Relaxed structures from a DFT study of AlBrCl adsorbed on Al-terminated γ-TiAl(110)

They can include metastable forms and reference structures, such as a clean host or a free molecule. Learned potentials proposed many of the starting structures, and made any amorphous part.

A slab (Al49BrClTi36), relaxed in rev-vdW-DF2 with the first 48 atoms held:
87
Lattice="12.1905 0 0 -4.0635 11.2331 0 0 0 25" pbc="T T F"
Al 0 1.404 6
Al 4.064 1.404 6
Al 8.127 1.404 6
Al 0 4.212 6
Al 4.064 4.212 6
Al 8.127 4.212 6
Al 0 7.021 6
Al 4.064 7.021 6
Al 8.127 7.021 6
Al 0 9.829 6
Al 4.064 9.829 6
Al 8.127 9.829 6
Ti 2.032 0 7.404
Ti 6.095 0 7.404
Ti 10.159 0 7.404
Ti 2.032 2.808 7.404
Ti 6.095 2.808 7.404
Ti 10.159 2.808 7.404
Ti -2.032 5.617 7.404
Ti 2.032 5.617 7.404
Ti 6.095 5.617 7.404
Ti -2.032 8.425 7.404
Ti 2.032 8.425 7.404
Ti 6.095 8.425 7.404
Al 0 1.404 8.808
Al 4.064 1.404 8.808
Al 8.127 1.404 8.808
Al 0 4.212 8.808
Al 4.064 4.212 8.808
Al 8.127 4.212 8.808
Al 0 7.021 8.808
Al 4.064 7.021 8.808
Al 8.127 7.021 8.808
Al 0 9.829 8.808
Al 4.064 9.829 8.808
Al 8.127 9.829 8.808
Ti 2.032 0 10.212
Ti 6.095 0 10.212
Ti 10.159 0 10.212
Ti 2.032 2.808 10.212
Ti 6.095 2.808 10.212
Ti 10.159 2.808 10.212
Ti -2.032 5.617 10.212
Ti 2.032 5.617 10.212
Ti 6.095 5.617 10.212
Ti -2.032 8.425 10.212
Ti 2.032 8.425 10.212
Ti 6.095 8.425 10.212
Al -0.004 1.393 11.634
Al 4.067 1.415 11.641
Al 8.129 1.408 11.636
Al -0.003 4.202 11.624
Al 4.067 4.213 11.641
Al 8.134 4.218 11.64
Al 0.003 7.031 11.623
Al 4.056 7.014 11.64
Al 8.124 7.021 11.639
Al 0.005 9.841 11.633
Al 4.061 9.825 11.636
Al 8.124 9.819 11.64
Ti 2.032 0 13.049
Ti 6.101 0.025 13.045
Ti 10.163 2.803 13.05
Ti -1.983 5.617 13.031
Ti 1.981 5.615 13.032
Ti -2.002 8.429 13.05
Ti 2.025 8.428 13.047
Ti 6.09 11.207 13.044
Ti 2.003 2.805 13.052
Ti 6.126 2.837 13.072
Ti 6.098 5.617 13.079
Ti 6.065 8.398 13.068
Al 3.984 4.211 14.347
Al 8.205 7.026 14.341
Al -0.012 1.386 14.365
Al 4.06 1.422 14.366
Al 8.146 1.4 14.361
Al -0.012 4.204 14.375
Al 0.011 7.028 14.373
Al 3.954 7.024 14.436
Al 0.011 9.847 14.365
Al 4.045 9.829 14.363
Al 8.131 9.811 14.364
Al 8.245 4.204 14.453
Al 6.106 5.596 15.652
Cl 7.556 4.46 16.953
Br 4.666 6.729 17.194

A slab (Al49BrClTi36), relaxed in rev-vdW-DF2 with the first 48 atoms held:
87
Lattice="12.1905 0 0 -4.0635 11.2331 0 0 0 25" pbc="T T F"
Al 0 1.404 6
Al 4.064 1.404 6
Al 8.127 1.404 6
Al 0 4.212 6
Al 4.064 4.212 6
Al 8.127 4.212 6
Al 0 7.021 6
Al 4.064 7.021 6
Al 8.127 7.021 6
Al 0 9.829 6
Al 4.064 9.829 6
Al 8.127 9.829 6
Ti 2.032 0 7.404
Ti 6.095 0 7.404
Ti 10.159 0 7.404
Ti 2.032 2.808 7.404
Ti 6.095 2.808 7.404
Ti 10.159 2.808 7.404
Ti -2.032 5.617 7.404
Ti 2.032 5.617 7.404
Ti 6.095 5.617 7.404
Ti -2.032 8.425 7.404
Ti 2.032 8.425 7.404
Ti 6.095 8.425 7.404
Al 0 1.404 8.808
Al 4.064 1.404 8.808
Al 8.127 1.404 8.808
Al 0 4.212 8.808
Al 4.064 4.212 8.808
Al 8.127 4.212 8.808
Al 0 7.021 8.808
Al 4.064 7.021 8.808
Al 8.127 7.021 8.808
Al 0 9.829 8.808
Al 4.064 9.829 8.808
Al 8.127 9.829 8.808
Ti 2.032 0 10.212
Ti 6.095 0 10.212
Ti 10.159 0 10.212
Ti 2.032 2.808 10.212
Ti 6.095 2.808 10.212
Ti 10.159 2.808 10.212
Ti -2.032 5.617 10.212
Ti 2.032 5.617 10.212
Ti 6.095 5.617 10.212
Ti -2.032 8.425 10.212
Ti 2.032 8.425 10.212
Ti 6.095 8.425 10.212
Al 0.004 1.415 11.624
Al 4.057 1.398 11.641
Al 8.123 1.404 11.641
Al 0.005 4.223 11.633
Al 4.061 4.209 11.636
Al 8.123 4.202 11.641
Al 0.003 7.031 11.64
Al 4.067 7.025 11.636
Al 8.123 7.009 11.634
Al 0.003 9.829 11.64
Al 4.071 9.835 11.639
Al 8.124 9.819 11.624
Ti 1.983 0 13.033
Ti 10.209 0.001 13.03
Ti -2.031 5.617 13.049
Ti 2.037 5.642 13.043
Ti 6.089 5.592 13.045
Ti 6.102 8.421 13.047
Ti 6.094 0 13.08
Ti 2.027 2.812 13.05
Ti 6.065 2.78 13.072
Ti 10.188 2.813 13.051
Ti -2.061 8.421 13.051
Ti 2.063 8.452 13.068
Al 8.208 1.407 14.347
Al -0.076 9.825 14.341
Al 0.012 1.413 14.375
Al 0.012 4.231 14.365
Al 4.044 4.216 14.362
Al 8.132 4.195 14.366
Al -0.003 7.039 14.365
Al 4.082 7.021 14.363
Al 8.116 7.003 14.365
Al 4.174 9.825 14.438
Al 8.115 9.821 14.373
Al 3.948 1.412 14.453
Al 6.088 0.021 15.653
Cl 4.645 1.164 16.955
Br 3.469 10.123 17.194

A slab (Al49BrClTi36), relaxed in rev-vdW-DF2 with the first 48 atoms held:
87
Lattice="12.1905 0 0 -4.0635 11.2331 0 0 0 25" pbc="T T F"
Al 0 1.404 6
Al 4.064 1.404 6
Al 8.127 1.404 6
Al 0 4.212 6
Al 4.064 4.212 6
Al 8.127 4.212 6
Al 0 7.021 6
Al 4.064 7.021 6
Al 8.127 7.021 6
Al 0 9.829 6
Al 4.064 9.829 6
Al 8.127 9.829 6
Ti 2.032 0 7.404
Ti 6.095 0 7.404
Ti 10.159 0 7.404
Ti 2.032 2.808 7.404
Ti 6.095 2.808 7.404
Ti 10.159 2.808 7.404
Ti -2.032 5.617 7.404
Ti 2.032 5.617 7.404
Ti 6.095 5.617 7.404
Ti -2.032 8.425 7.404
Ti 2.032 8.425 7.404
Ti 6.095 8.425 7.404
Al 0 1.404 8.808
Al 4.064 1.404 8.808
Al 8.127 1.404 8.808
Al 0 4.212 8.808
Al 4.064 4.212 8.808
Al 8.127 4.212 8.808
Al 0 7.021 8.808
Al 4.064 7.021 8.808
Al 8.127 7.021 8.808
Al 0 9.829 8.808
Al 4.064 9.829 8.808
Al 8.127 9.829 8.808
Ti 2.032 0 10.212
Ti 6.095 0 10.212
Ti 10.159 0 10.212
Ti 2.032 2.808 10.212
Ti 6.095 2.808 10.212
Ti 10.159 2.808 10.212
Ti -2.032 5.617 10.212
Ti 2.032 5.617 10.212
Ti 6.095 5.617 10.212
Ti -2.032 8.425 10.212
Ti 2.032 8.425 10.212
Ti 6.095 8.425 10.212
Al 0.001 1.405 11.649
Al 4.065 1.396 11.614
Al 8.125 1.402 11.646
Al -0.005 4.204 11.637
Al 4.068 4.228 11.619
Al 8.129 4.208 11.635
Al -0.004 7.006 11.635
Al 4.07 7.033 11.636
Al 8.125 7.022 11.639
Al -0.004 9.812 11.623
Al 4.07 9.839 11.645
Al 8.123 9.841 11.647
Ti 2.095 2.811 13.022
Ti 6.046 2.811 13.016
Ti 2.047 5.612 13.047
Ti 6.091 5.629 13.048
Ti -2.029 8.403 13.04
Ti 2.018 8.412 13.037
Ti -1.994 11.225 13.036
Ti 1.993 11.217 13.034
Ti 10.16 0.05 13.137
Ti 10.143 2.789 13.124
Ti 10.151 5.593 13.051
Ti 6.104 8.459 13.063
Al 0.055 4.192 14.339
Al 8.068 4.201 14.345
Al 0.185 1.389 14.43
Al 4.07 1.398 14.375
Al 4.072 4.222 14.367
Al 0.002 6.995 14.366
Al 4.065 7.034 14.36
Al 8.123 7.016 14.37
Al -0.003 9.806 14.365
Al 4.031 9.827 14.357
Al 8.161 9.837 14.372
Al 7.921 1.377 14.457
Al 10.144 2.365 15.658
Cl 8.367 1.692 16.927
Br -0.263 1.964 17.215
